Relaxed structures: Pbcn CaB2O4(101) on Pna21 ZnCl2(010)

2 cells of CaB2O4(101) on 3 of ZnCl2(010), with [010] along [101]; the film is strained by +4.3% and −1.3% in the plane and −0.6% along its normal. The learned potential PET-MAD placed the film on the substrate, for up to three pairs of terminations. DFT then relaxed up to 6 Å on each side of the interface, with the rest of the substrate held and the rest of the film rigid, and the same atoms of each slab alone.

The interface (56 B, 28 Ca, 60 Cl, 112 O and 30 Zn atoms), relaxed in r2SCAN+rVV10:
286
Lattice="6.0558 6.3673 0 -12.1117 6.3673 0 0 0 51.2" pbc="T T F"
Cl -2.131 2.832 6.887
Cl -8.187 9.199 6.887
Cl -2.131 9.199 6.887
Cl -11.246 6.83 7.127
Cl -5.19 6.83 7.127
Cl 0.866 6.83 7.127
Zn -9.164 7.508 7.655
Zn -3.108 7.508 7.655
Zn 2.948 7.508 7.655
Zn -6.047 5.844 8.989
Zn 0.008 5.844 8.989
Cl -8.317 5.902 8.994
Cl -2.261 5.902 8.994
Cl 3.795 5.902 8.994
Zn -6.047 12.212 8.989
Cl -5.277 3.71 9.086
Cl 0.779 3.71 9.086
Cl -5.277 10.078 9.086
Cl -2.277 2.723 10.936
Zn 0.001 2.659 10.94
Cl -11.347 6.892 10.877
Cl -5.291 6.892 10.877
Cl 0.765 6.892 10.877
Zn -6.055 9.026 10.94
Zn 0.001 9.026 10.94
Cl -8.332 9.091 10.936
Cl -2.277 9.091 10.936
Cl -5.312 3.648 12.845
Cl 0.743 3.648 12.845
Zn -3.039 3.723 12.831
Zn 3.016 3.723 12.831
Cl -5.312 10.015 12.845
Zn -3.039 10.09 12.831
Cl -8.33 5.857 12.852
Cl -2.274 5.857 12.852
Cl 3.782 5.857 12.852
Cl -2.274 2.673 14.697
Cl -11.368 6.831 14.704
Cl -5.312 6.832 14.704
Cl 0.743 6.832 14.704
Zn -9.095 6.907 14.718
Zn -3.039 6.907 14.718
Zn 3.016 6.907 14.718
Cl -8.33 9.041 14.697
Cl -2.274 9.041 14.697
Cl -5.302 3.694 16.617
Cl 0.754 3.694 16.617
Zn -6.067 5.828 16.596
Zn -0.011 5.828 16.596
Cl -8.34 5.903 16.61
Cl -2.284 5.903 16.61
Cl 3.771 5.903 16.61
Cl -5.302 10.061 16.617
Zn -6.067 12.195 16.596
Zn -0.011 2.644 18.483
Cl -2.284 2.719 18.47
Cl -11.358 6.878 18.463
Cl -5.302 6.878 18.463
Cl 0.754 6.878 18.463
Zn -6.067 9.011 18.483
Zn -0.011 9.011 18.483
Cl -8.34 9.087 18.47
Cl -2.284 9.087 18.47
Cl 0.741 3.678 20.344
Zn 3.006 3.822 20.304
Cl -8.173 5.831 20.31
Cl -5.32 3.532 20.429
Zn -3.044 3.606 20.446
Cl -5.28 10.034 20.363
Zn -2.987 10.114 20.354
Cl 3.89 5.909 20.464
Cl -2.397 5.79 20.612
Cl -11.019 6.746 22.023
Zn -8.689 6.945 22.223
Cl -2.38 9.028 22.233
Cl -8.265 9.172 22.151
Zn -3.371 6.991 22.292
Cl -2.366 2.595 22.387
Cl -5.653 6.936 22.399
Zn 3.35 6.728 22.539
Cl 1.376 5.741 22.978
Zn -5.468 11.509 23.432
Cl -5.714 3.604 24.242
Cl -8.381 6.05 24.257
Cl -3.103 6.101 24.334
Cl 4.779 6.152 24.309
Zn -5.906 5.809 24.411
Cl -5.072 9.802 24.627
Zn 1.515 4.668 25.029
Cl -9.008 9.356 25.409
O 0.027 3.348 25.648
O -0.295 5.605 25.728
B -0.85 4.313 25.947
O 2.419 6.112 26.053
O -3.084 2.048 26.218
B 2.036 7.393 26.183
O -5.872 6.112 26.356
O 0.688 7.695 26.381
O -2.099 4.23 26.489
B -0.297 6.706 26.567
B -3.179 3.354 26.692
Ca -6.438 3.488 26.921
O -2.672 9.03 26.903
Ca -3.382 6.797 27.001
Ca 1.008 1.934 27.113
Ca 4.009 4.987 27.144
B -6.318 7.068 27.181
O -4.192 3.839 27.411
B -3.202 10.117 27.4
O -8.422 4.902 27.49
O -1.18 6.865 27.526
O -5.411 8.098 27.493
B -8.654 6.222 27.824
O -7.526 7.08 27.859
B -5.599 9.416 27.908
O -4.479 10.259 27.969
O -0.677 0.572 28.135
O -9.814 6.758 28.201
O 2.362 3.751 28.322
O -6.756 9.937 28.308
B -1.787 1.083 28.689
O 0.121 3.42 28.765
B 1.237 4.285 28.793
O 3.191 6.551 28.822
O -1.983 2.376 29.154
O 1.048 5.576 29.249
O -6.383 3.424 29.265
B -1.144 3.496 29.348
O -3.364 6.589 29.297
B 1.926 6.678 29.399
Ca -8.407 8.723 29.634
Ca -5.382 11.915 29.604
Ca -4.106 3.778 29.683
Ca -1.082 6.949 29.722
O -1.607 4.507 30.059
B -4.346 6.946 30.099
O 1.467 7.729 30.055
B -1.309 10.127 30.076
O -5.351 5.981 30.345
O -2.313 9.162 30.339
O -7.493 4.995 30.734
B -6.685 6.156 30.69
O -4.464 8.187 30.742
B -3.648 9.349 30.686
O -10.426 7.254 30.954
O -7.245 7.311 31.023
O -7.398 10.43 30.981
O -4.207 10.507 31.013
O 1.935 3.193 31.328
O 4.963 6.377 31.328
B 1.136 2.021 31.367
B 4.164 5.205 31.367
O -0.184 2.185 31.777
O 2.844 5.369 31.777
B -1.21 1.238 31.985
O -3.974 3.676 32.003
B 1.818 4.422 31.985
O -0.946 6.86 32.003
Ca -1.467 4.411 32.358
Ca -9.189 5.834 32.365
Ca 1.561 7.595 32.358
Ca -6.161 9.018 32.365
B -4.408 4.693 32.737
B -1.38 7.877 32.737
O -2.211 1.608 32.763
O 0.817 4.792 32.763
O -3.529 5.789 32.915
O -0.501 8.972 32.915
B -6.762 3.917 33.346
B -3.734 7.101 33.346
O -5.634 4.766 33.391
O -2.606 7.95 33.391
O -7.911 4.44 33.738
O -4.883 7.623 33.738
O -7.811 7.939 33.689
O -4.783 11.123 33.689
O -10.086 7.613 34.032
O -7.059 10.796 34.032
B -8.96 8.463 34.079
B -5.933 11.646 34.079
O -0.081 0.225 34.511
O 2.947 3.408 34.511
B 0.799 1.321 34.686
O -1.4 4.404 34.662
B 3.827 4.504 34.686
O 1.628 7.588 34.662
Ca -2.141 1.6 35.066
Ca 0.887 4.784 35.066
Ca -6.536 6.545 35.057
Ca -3.508 9.729 35.057
O 0.367 2.34 35.418
B -2.403 4.773 35.438
O 3.395 5.524 35.418
B 0.625 7.956 35.438
O -3.427 3.825 35.65
O -0.399 7.009 35.65
B -4.747 3.991 36.056
O -2.521 6.004 36.094
B -1.72 7.174 36.056
O 0.507 9.188 36.094
O -5.303 5.129 36.447
O -8.455 5.185 36.352
O -2.275 8.313 36.447
O -5.427 8.369 36.352
B -9.012 6.324 36.74
O -8.213 7.495 36.701
B -5.984 9.507 36.74
O -5.185 10.679 36.701
O -10.332 6.487 37.15
O -7.304 9.671 37.15
O -2.01 1.611 37.377
O 1.018 4.795 37.377
B -8.329 8.724 37.359
B -5.301 11.908 37.359
Ca 0.497 2.346 37.732
Ca 3.525 5.53 37.732
Ca -4.197 6.952 37.739
Ca -1.169 10.136 37.739
B -2.444 2.628 38.111
B 0.584 5.812 38.111
O -9.331 9.094 38.137
O -6.303 12.278 38.137
O -1.565 3.724 38.288
O 1.463 6.907 38.288
B -1.77 5.036 38.719
B 1.258 8.219 38.719
O -3.67 2.701 38.764
O -0.642 5.885 38.764
O -5.849 5.775 39.068
O -2.821 8.958 39.068
O -2.911 5.555 39.156
O 0.117 8.739 39.156
O -8.13 5.435 39.4
B -7.008 6.294 39.443
O -5.102 8.619 39.4
B -3.98 9.478 39.443
O -7.227 7.612 39.826
O -4.199 10.796 39.826
O 0.583 2.184 39.998
O 3.611 5.368 39.998
B -9.366 5.51 40.037
B -6.338 8.694 40.037
Ca -4.617 4.418 40.462
Ca -1.589 7.602 40.462
Ca -9.267 8.94 40.453
Ca -6.239 12.124 40.453
B -0.449 2.591 40.7
B 2.579 5.774 40.7
O -9.808 6.52 40.768
O -6.78 9.703 40.768
O -1.502 1.681 40.906
O 1.526 4.864 40.906
O -0.604 3.87 41.237
O 2.423 7.054 41.237
B -2.804 1.824 41.332
B 0.224 5.007 41.332
O -3.384 2.914 41.849
O -0.356 6.097 41.849
O -3.565 6.005 41.961
O -0.537 9.189 41.961
O -6.369 5.158 42.1
O -3.341 8.342 42.1
B -7.176 4.002 42.188
B -4.148 7.186 42.188
O -5.494 7.368 42.458
O -2.466 10.552 42.458
B -6.539 6.429 42.713
O -9.296 8.842 42.712
B -3.511 9.613 42.713
O -6.268 12.026 42.712
Ca -2.061 4.546 42.891
Ca 0.967 7.73 42.891
Ca -9.778 6.442 43.057
Ca -6.751 9.626 43.057
O -7.56 6.815 43.424
O -4.532 9.999 43.424
B 2.424 3.378 43.635
B 5.452 6.562 43.635
O 0.344 1.201 43.948
O 3.372 4.384 43.948
B 0.09 2.586 44.166
O -1.11 3.12 44.166
B 3.118 5.77 44.166
O 1.918 6.304 44.166
O 1.24 3.367 44.303
O 4.268 6.55 44.303

The strained slab of Pbcn CaB2O4(101) alone (56 B, 28 Ca and 112 O atoms), relaxed in r2SCAN+rVV10:
196
Lattice="6.0558 6.3673 0 -12.1117 6.3673 0 0 0 32" pbc="T T F"
O -3.242 2.525 6.655
O -0.215 5.709 6.655
B -0.908 4.525 6.948
B 2.12 7.708 6.948
O -0.292 3.372 7.115
O -2.312 4.687 7.115
O 2.737 6.556 7.115
O 0.716 7.871 7.115
B -3.211 3.638 7.447
B -0.183 6.822 7.447
O -5.793 5.851 7.809
O -2.765 9.035 7.809
Ca -6.365 3.54 8.065
Ca -3.337 6.724 8.065
Ca 0.763 1.931 8.261
Ca 3.791 5.114 8.26
B -6.303 6.898 8.405
B -3.275 10.082 8.405
O -4.03 3.833 8.493
O -1.003 7.017 8.493
O -8.487 4.854 8.578
O -5.459 8.037 8.577
B -8.719 6.184 8.893
B -5.691 9.368 8.893
O -7.596 7.039 8.954
O -4.568 10.222 8.954
O -9.903 6.73 9.18
O -6.875 9.913 9.18
O -0.762 0.517 9.276
O 2.266 3.701 9.276
B -1.847 1.025 9.877
B 1.182 4.209 9.877
O 0.122 3.298 10.032
O 3.15 6.481 10.032
O -6.353 3.45 10.331
O -3.326 6.634 10.331
O -2.022 2.311 10.35
O 1.006 5.495 10.35
B -1.176 3.433 10.507
B 1.852 6.617 10.507
Ca -8.425 8.712 10.645
Ca -5.397 11.896 10.645
Ca -4.076 3.78 10.724
Ca -1.048 6.963 10.724
O -1.664 4.501 11.107
B -4.315 6.972 11.132
O 1.363 7.685 11.107
B -1.288 10.155 11.132
O -5.32 6.006 11.378
O -2.292 9.19 11.378
B -6.655 6.184 11.724
B -3.627 9.367 11.724
O -7.466 5.022 11.788
O -4.438 8.206 11.788
O -10.415 7.248 11.988
O -7.218 7.342 12.043
O -7.387 10.432 11.988
O -4.189 10.526 12.043
B 1.146 2.014 12.412
O 1.945 3.185 12.372
B 4.174 5.197 12.412
O 4.973 6.369 12.372
O -0.174 2.177 12.821
O 2.854 5.361 12.821
B -1.199 1.231 13.03
O -3.964 3.668 13.048
B 1.829 4.414 13.03
O -0.936 6.852 13.048
Ca -1.456 4.404 13.403
Ca -9.179 5.826 13.41
Ca 1.571 7.587 13.403
Ca -6.151 9.01 13.41
O -2.201 1.601 13.808
B -4.398 4.685 13.782
O 0.827 4.784 13.808
B -1.37 7.869 13.782
O -3.519 5.781 13.96
O -0.491 8.964 13.96
B -6.751 3.909 14.39
O -5.624 4.758 14.435
B -3.723 7.093 14.39
O -2.596 7.942 14.435
O -7.8 7.931 14.733
O -4.772 11.115 14.733
O -7.901 4.432 14.783
O -4.873 7.615 14.783
O -10.076 7.605 15.077
B -8.95 8.455 15.124
O -7.048 10.789 15.077
B -5.922 11.639 15.124
O -0.071 0.217 15.555
O 2.957 3.4 15.555
B 0.81 1.313 15.731
O -1.39 4.397 15.706
B 3.838 4.496 15.731
O 1.638 7.58 15.706
Ca -2.131 1.592 16.11
Ca 0.897 4.776 16.11
Ca -6.526 6.537 16.102
Ca -3.498 9.721 16.102
O 0.377 2.332 16.463
B -2.393 4.765 16.483
O 3.405 5.516 16.463
B 0.635 7.948 16.483
O -3.416 3.817 16.694
O -0.388 7.001 16.694
B -4.737 3.983 17.101
O -2.511 5.996 17.138
B -1.709 7.166 17.101
O 0.517 9.18 17.138
O -8.445 5.177 17.396
O -5.417 8.361 17.396
O -5.292 5.122 17.491
O -2.264 8.305 17.491
O -8.203 7.487 17.746
O -5.175 10.671 17.746
B -9.001 6.316 17.785
B -5.973 9.499 17.785
O -10.322 6.479 18.195
O -7.294 9.663 18.195
O -2 1.603 18.421
O 1.028 4.787 18.421
B -8.319 8.716 18.404
B -5.291 11.9 18.404
Ca 0.508 2.339 18.777
Ca 3.535 5.522 18.777
Ca -4.187 6.944 18.783
Ca -1.159 10.128 18.783
B -2.434 2.62 19.155
B 0.594 5.804 19.155
O -9.321 9.086 19.181
O -6.293 12.27 19.181
O -1.555 3.716 19.333
O 1.473 6.899 19.333
O -3.66 2.693 19.809
B -1.759 5.028 19.764
O -0.632 5.877 19.809
B 1.269 8.211 19.764
O -5.839 5.767 20.112
O -2.811 8.95 20.112
O -2.901 5.548 20.2
O 0.127 8.731 20.2
O -8.119 5.427 20.445
O -5.091 8.611 20.445
B -6.998 6.286 20.488
B -3.97 9.47 20.488
O -7.217 7.604 20.87
O -4.189 10.788 20.87
O 0.593 2.176 21.043
O 3.621 5.36 21.043
B -9.356 5.503 21.082
B -6.328 8.686 21.082
Ca -4.607 4.41 21.506
Ca -1.579 7.594 21.506
Ca -9.257 8.932 21.498
Ca -6.229 12.116 21.498
B -0.439 2.583 21.745
B 2.589 5.766 21.745
O -9.797 6.512 21.813
O -6.769 9.695 21.813
O -1.492 1.673 21.95
O 1.536 4.856 21.95
O -0.594 3.862 22.282
O 2.434 7.046 22.282
B -2.793 1.816 22.376
B 0.235 5 22.376
O -3.374 2.906 22.893
O -0.346 6.09 22.893
O -3.554 5.997 23.005
O -0.527 9.181 23.005
O -6.358 5.15 23.145
O -3.331 8.334 23.145
B -7.166 3.994 23.232
B -4.138 7.178 23.232
O -5.484 7.36 23.502
O -2.456 10.544 23.502
B -6.529 6.421 23.758
O -9.285 8.834 23.756
B -3.501 9.605 23.758
O -6.257 12.018 23.756
Ca -2.051 4.538 23.936
Ca 0.977 7.722 23.936
Ca -9.768 6.434 24.102
Ca -6.74 9.618 24.102
O -7.55 6.807 24.468
O -4.522 9.991 24.468
B 2.435 3.37 24.68
B 5.463 6.554 24.68
O 0.354 1.193 24.992
O 3.382 4.377 24.992
B 0.1 2.579 25.21
O -1.1 3.112 25.21
B 3.128 5.762 25.21
O 1.928 6.296 25.21
O 1.251 3.359 25.348
O 4.279 6.542 25.348

The interface (56 B, 28 Ca, 60 Cl, 112 O and 30 Zn atoms), relaxed in r2SCAN+rVV10:
286
Lattice="6.0558 6.3673 0 -12.1117 6.3673 0 0 0 51.2" pbc="T T F"
Cl -5.27 3.21 6.61
Cl 0.786 3.21 6.61
Cl -5.27 9.578 6.61
Cl -8.405 5.823 7.132
Cl -2.35 5.823 7.132
Cl 3.706 5.823 7.132
Zn -3.478 3.917 7.449
Zn 2.578 3.917 7.449
Zn -3.478 10.285 7.449
Cl -2.231 2.721 8.918
Cl -8.287 9.088 8.918
Cl -2.231 9.088 8.918
Cl -11.348 6.768 8.992
Cl -5.292 6.768 8.992
Cl 0.764 6.768 8.992
Zn -9.07 6.984 8.986
Zn -3.014 6.984 8.986
Zn 3.042 6.984 8.986
Cl -5.306 3.685 10.936
Cl 0.75 3.685 10.936
Zn -6.051 5.832 10.913
Zn 0.005 5.832 10.913
Cl -8.326 5.943 10.878
Cl -2.27 5.943 10.878
Cl 3.786 5.943 10.878
Cl -5.306 10.053 10.936
Zn -6.051 12.199 10.913
Zn -0.011 2.644 12.809
Cl -2.284 2.719 12.796
Cl -11.358 6.878 12.789
Cl -5.302 6.878 12.789
Cl 0.754 6.878 12.789
Zn -6.067 9.011 12.809
Zn -0.011 9.011 12.809
Cl -8.34 9.087 12.796
Cl -2.284 9.087 12.796
Cl -5.312 3.648 14.701
Cl 0.743 3.648 14.701
Zn -3.039 3.723 14.688
Zn 3.016 3.723 14.688
Cl -8.33 5.857 14.708
Cl -2.274 5.857 14.708
Cl 3.782 5.857 14.708
Cl -5.312 10.015 14.701
Zn -3.039 10.09 14.688
Cl -2.274 2.673 16.554
Cl -11.368 6.831 16.561
Cl -5.312 6.832 16.561
Cl 0.743 6.832 16.561
Zn -9.095 6.907 16.574
Zn -3.039 6.907 16.574
Zn 3.016 6.907 16.574
Cl -8.33 9.041 16.554
Cl -2.274 9.041 16.554
Cl -5.302 3.694 18.474
Cl 0.754 3.694 18.474
Zn -6.067 5.828 18.453
Zn -0.011 5.828 18.453
Cl -8.34 5.903 18.467
Cl -2.284 5.903 18.467
Cl 3.771 5.903 18.467
Cl -5.302 10.061 18.474
Zn -6.067 12.195 18.453
Cl -11.224 6.965 20.17
Cl -8.357 9.21 20.207
Cl 0.841 6.88 20.279
Zn -6.102 8.995 20.31
Zn 0.078 2.698 20.411
Cl -5.351 6.857 20.362
Zn 0.194 9.047 20.447
Cl -2.115 8.944 20.577
Cl -2.181 2.827 20.706
Zn 3.066 3.892 22.108
Cl 0.813 3.955 22.162
Cl -5.334 10.037 22.186
Zn -3.083 9.962 22.329
Cl 3.749 6.019 22.374
Cl -5.118 3.389 22.492
Cl -8.274 5.657 22.484
Zn -2.841 3.594 22.747
Cl -2.288 5.782 23.113
Cl 0.582 0.771 23.304
Cl -8.129 8.935 23.694
Zn -9.423 7.063 23.85
Zn 4.544 6.609 24.447
Cl -2.746 8.959 24.409
Cl -5.722 6.33 24.52
Cl -1.855 2.705 24.653
Zn -3.57 6.758 24.715
Cl 2.464 6.491 25.649
O -9.207 6.86 25.829
O 5.665 6.21 26.014
B -5.841 11.392 26.23
O -6.605 10.247 26.334
B -8.705 8.128 26.396
O -4.457 11.266 26.414
O 2.585 2.742 26.541
O -3.268 6.749 26.632
B -9.458 5.777 26.685
O -7.367 8.036 26.793
B -6.367 9.023 26.929
O -6.758 3.656 27.119
Ca -6.253 5.874 27.197
Ca -3.012 9.241 27.276
Ca -1.383 1.32 27.444
Ca 1.822 4.553 27.44
B -3.036 5.75 27.482
O -3.994 4.727 27.664
O -8.645 5.507 27.697
O -5.291 8.7 27.65
B -0.151 9.001 27.723
O -0.978 7.869 27.945
B -3.801 3.414 28.131
B -0.756 6.539 28.246
O -1.897 5.693 28.277
O 1.139 8.937 28.267
O 0.279 2.621 28.529
O -2.63 2.902 28.496
O 3.362 5.846 28.623
O 0.397 5.979 28.584
O 5.605 6.143 29.037
B 1.406 2.147 29.063
B 4.485 5.287 29.064
O 2.452 3.074 29.274
O -6.173 6.056 29.495
O -10.475 7.2 29.474
O -7.453 10.348 29.501
B -11.312 6.075 29.639
O -3.147 9.258 29.558
B -8.356 9.269 29.714
Ca -1.031 4.016 29.912
Ca 1.974 7.2 29.936
Ca -5.404 8.909 29.942
Ca -8.45 5.76 29.964
B -5.189 5.736 30.316
O -7.864 8.199 30.323
O -4.801 11.411 30.329
B -2.16 8.924 30.365
O -4.184 6.705 30.558
O -1.157 9.893 30.609
B -5.878 3.354 30.962
O -5.069 4.518 30.999
B -2.855 6.529 30.95
O -2.046 7.693 31.027
O -2.101 2.272 31.233
O -2.298 5.378 31.296
O 0.926 5.465 31.265
O 0.741 8.573 31.311
B -1.545 1.139 31.642
O 0.685 3.151 31.603
B 1.483 4.323 31.642
O 3.712 6.335 31.603
O -0.224 0.976 32.052
O 2.804 4.159 32.052
B 0.801 1.922 32.261
B 3.829 5.106 32.261
O -8.546 5.852 32.278
O -5.518 9.036 32.278
Ca -3.331 3.694 32.64
Ca -0.303 6.878 32.64
Ca -8.026 8.3 32.634
Ca -4.998 11.484 32.634
B -8.112 4.835 33.013
O -10.309 7.92 33.038
B -5.084 8.019 33.013
O -7.281 11.103 33.038
O -5.963 6.923 33.19
O -2.936 10.107 33.19
B -5.759 5.611 33.621
B -2.731 8.795 33.621
O -6.886 4.762 33.666
O -3.858 7.946 33.666
O -1.682 4.773 33.964
O -4.609 5.088 34.013
O 1.346 7.957 33.964
O -1.581 8.272 34.013
O -2.434 1.915 34.307
O 0.594 5.099 34.307
B -0.532 4.249 34.355
B 2.496 7.433 34.355
O -0.328 2.936 34.786
O 2.7 6.12 34.786
O -8.093 8.307 34.937
O -5.065 11.491 34.937
B -1.208 1.84 34.962
B 1.82 5.024 34.962
Ca -2.957 6.167 35.332
Ca -10.379 7.928 35.341
Ca 0.071 9.35 35.332
Ca -7.351 11.111 35.341
O -0.775 0.821 35.694
O 2.253 4.005 35.694
B -7.089 7.939 35.714
B -4.061 11.123 35.714
O -9.094 5.703 35.925
O -6.066 8.886 35.925
B -7.773 5.537 36.331
B -4.745 8.721 36.331
O -6.971 6.708 36.369
O -3.943 9.892 36.369
O -4.065 4.343 36.627
O -1.037 7.527 36.627
O -7.218 4.399 36.722
O -4.19 7.582 36.722
B -3.509 3.204 37.016
O -1.279 5.216 36.977
B -0.481 6.388 37.016
O 1.748 8.4 36.977
O -2.188 3.041 37.425
O 0.839 6.224 37.425
B -1.163 3.987 37.634
B 1.865 7.171 37.634
O -10.51 7.917 37.652
O -7.482 11.101 37.652
Ca -0.906 0.815 38.007
Ca 2.122 3.998 38.007
Ca -5.295 5.759 38.014
Ca -2.267 8.943 38.014
O -0.161 3.618 38.412
O 2.867 6.801 38.412
B -10.076 6.9 38.386
B -7.048 10.084 38.386
O -10.956 5.804 38.564
O -7.927 8.988 38.564
O -8.85 6.827 39.039
B -7.723 7.676 38.994
O -5.822 10.011 39.039
B -4.695 10.86 38.994
O -6.671 3.753 39.343
O -3.643 6.937 39.343
O -6.582 7.156 39.431
O -3.554 10.34 39.431
B -5.512 3.234 39.718
O -4.391 4.093 39.675
B -2.484 6.418 39.718
O -1.363 7.277 39.675
O -2.265 5.099 40.101
O 0.763 8.283 40.101
O -0.991 0.977 40.274
B -3.154 4.018 40.312
O 2.036 4.16 40.274
B -0.126 7.201 40.312
Ca -0.226 3.772 40.728
Ca -7.903 5.11 40.737
Ca 2.802 6.955 40.728
Ca -4.876 8.293 40.737
B 0.041 0.57 40.976
O -2.713 3.009 41.044
B 3.068 3.754 40.976
O 0.315 6.192 41.044
O 1.093 1.48 41.181
O 4.121 4.664 41.181
O -8.888 8.842 41.512
O -5.86 12.026 41.512
B -9.717 7.704 41.607
B -6.689 10.888 41.607
O -9.136 6.614 42.124
O -6.108 9.798 42.124
O -5.928 6.707 42.236
O -2.9 9.89 42.236
O -6.152 4.37 42.375
O -3.124 7.554 42.375
B -5.344 5.526 42.463
B -2.316 8.71 42.463
O -3.998 5.344 42.733
O -0.97 8.527 42.733
O -0.197 3.87 42.987
B -2.954 6.282 42.988
O 2.831 7.053 42.987
B 0.074 9.466 42.988
Ca -7.431 8.165 43.166
Ca -4.403 11.349 43.166
Ca -2.742 3.086 43.332
Ca 0.286 6.27 43.332
O -4.96 2.713 43.699
O -1.932 5.897 43.699
B 0.195 2.966 43.91
B 3.223 6.15 43.91
O -0.753 1.96 44.223
O 2.275 5.144 44.223
B -0.498 0.575 44.441
B 2.53 3.758 44.441
O -11.41 6.408 44.441
O -8.382 9.591 44.441
O 1.379 2.978 44.578
O 4.407 6.162 44.578
